Relaxed structures: Mg2ZnN2

In Mg2ZnN2, every Zn atom was replaced by Cd or Hg. Each began in the structure of Mg2ZnN2, and the atoms and the lattice relaxed within its symmetry.

Mg2ZnN2 (I4/mmm), relaxed in PBEsol+D3(BJ) (VASP):
{"group": "I4/mmm", "cell": {"a": 3.086, "c": 12.052}, "sites": [["Mg", "4e", 0, 0, 0.3285], ["N", "4e", 0, 0, 0.151], ["Zn", "2a", 0, 0, 0]]}

Mg2ZnN2 (I4/mmm), relaxed in r2SCAN-L (VASP):
{"group": "I4/mmm", "cell": {"a": 3.112, "c": 12.159}, "sites": [["Mg", "4e", 0, 0, 0.3277], ["N", "4e", 0, 0, 0.1513], ["Zn", "2a", 0, 0, 0]]}

Mg2CdN2 (I4/mmm), relaxed in PBEsol (Quantum ESPRESSO):
{"group": "I4/mmm", "cell": {"a": 3.128, "c": 13.1}, "sites": [["Cd", "2a", 0, 0, 0], ["Mg", "4e", 0, 0, 0.3229], ["N", "4e", 0, 0, 0.1577]]}

Mg2CdN2 (I4/mmm), relaxed in PBEsol+D3(BJ) (VASP):
{"group": "I4/mmm", "cell": {"a": 3.083, "c": 13.03}, "sites": [["Cd", "2a", 0, 0, 0], ["Mg", "4e", 0, 0, 0.3233], ["N", "4e", 0, 0, 0.1583]]}

Mg2CdN2 (I4/mmm), relaxed in r2SCAN-L (VASP):
{"group": "I4/mmm", "cell": {"a": 3.117, "c": 13.211}, "sites": [["Cd", "2a", 0, 0, 0], ["Mg", "4e", 0, 0, 0.322], ["N", "4e", 0, 0, 0.1588]]}

Mg2CdN2 (I4/mmm), relaxed in HSE06 (our DFT code):
{"group": "I4/mmm", "cell": {"a": 3.14, "c": 13.091}, "sites": [["Cd", "2a", 0, 0, 0], ["Mg", "4e", 0, 0, 0.3213], ["N", "4e", 0, 0, 0.1568]]}

Mg2HgN2 (I4/mmm), relaxed in PBEsol (Quantum ESPRESSO):
{"group": "I4/mmm", "cell": {"a": 3.131, "c": 13.093}, "sites": [["Hg", "2a", 0, 0, 0], ["Mg", "4e", 0, 0, 0.323], ["N", "4e", 0, 0, 0.1583]]}

Mg2HgN2 (I4/mmm), relaxed in PBEsol+D3(BJ) (VASP):
{"group": "I4/mmm", "cell": {"a": 3.086, "c": 13.048}, "sites": [["Hg", "2a", 0, 0, 0], ["Mg", "4e", 0, 0, 0.3233], ["N", "4e", 0, 0, 0.1592]]}

Mg2HgN2 (I4/mmm), relaxed in r2SCAN-L (VASP):
{"group": "I4/mmm", "cell": {"a": 3.122, "c": 13.261}, "sites": [["Hg", "2a", 0, 0, 0], ["Mg", "4e", 0, 0, 0.3219], ["N", "4e", 0, 0, 0.1599]]}

Mg2HgN2 (I4/mmm), relaxed in HSE06 (our DFT code):
{"group": "I4/mmm", "cell": {"a": 3.143, "c": 13.09}, "sites": [["Hg", "2a", 0, 0, 0], ["Mg", "4e", 0, 0, 0.3214], ["N", "4e", 0, 0, 0.1575]]}

Mg2CdN2 (I4/mmm), held on the lattice of Mg2ZnN2, relaxed in r2SCAN (our DFT code):
{"group": "I4/mmm", "cell": {"a": 3.128, "c": 12.133}, "sites": [["Cd", "2a", 0, 0, 0], ["Mg", "4e", 0, 0, 0.3248], ["N", "4e", 0, 0, 0.161]]}

Mg2CdN2 (I4/mmm), held on the lattice of Mg2ZnN2, relaxed in PBEsol (Quantum ESPRESSO):
{"group": "I4/mmm", "cell": {"a": 3.126, "c": 12.125}, "sites": [["Cd", "2a", 0, 0, 0], ["Mg", "4e", 0, 0, 0.3259], ["N", "4e", 0, 0, 0.1614]]}

Mg2CdN2 (I4/mmm), held on the lattice of Mg2ZnN2, relaxed in PBEsol+D3(BJ) (VASP):
{"group": "I4/mmm", "cell": {"a": 3.086, "c": 12.051}, "sites": [["Cd", "2a", 0, 0, 0], ["Mg", "4e", 0, 0, 0.3265], ["N", "4e", 0, 0, 0.1621]]}

Mg2CdN2 (I4/mmm), held on the lattice of Mg2ZnN2, relaxed in r2SCAN-L (VASP):
{"group": "I4/mmm", "cell": {"a": 3.112, "c": 12.159}, "sites": [["Cd", "2a", 0, 0, 0], ["Mg", "4e", 0, 0, 0.3251], ["N", "4e", 0, 0, 0.1622]]}

Mg2CdN2 (I4/mmm), held on the lattice of Mg2ZnN2, relaxed in HSE06 (our DFT code):
{"group": "I4/mmm", "cell": {"a": 3.129, "c": 12.18}, "sites": [["Cd", "2a", 0, 0, 0], ["Mg", "4e", 0, 0, 0.3237], ["N", "4e", 0, 0, 0.1601]]}
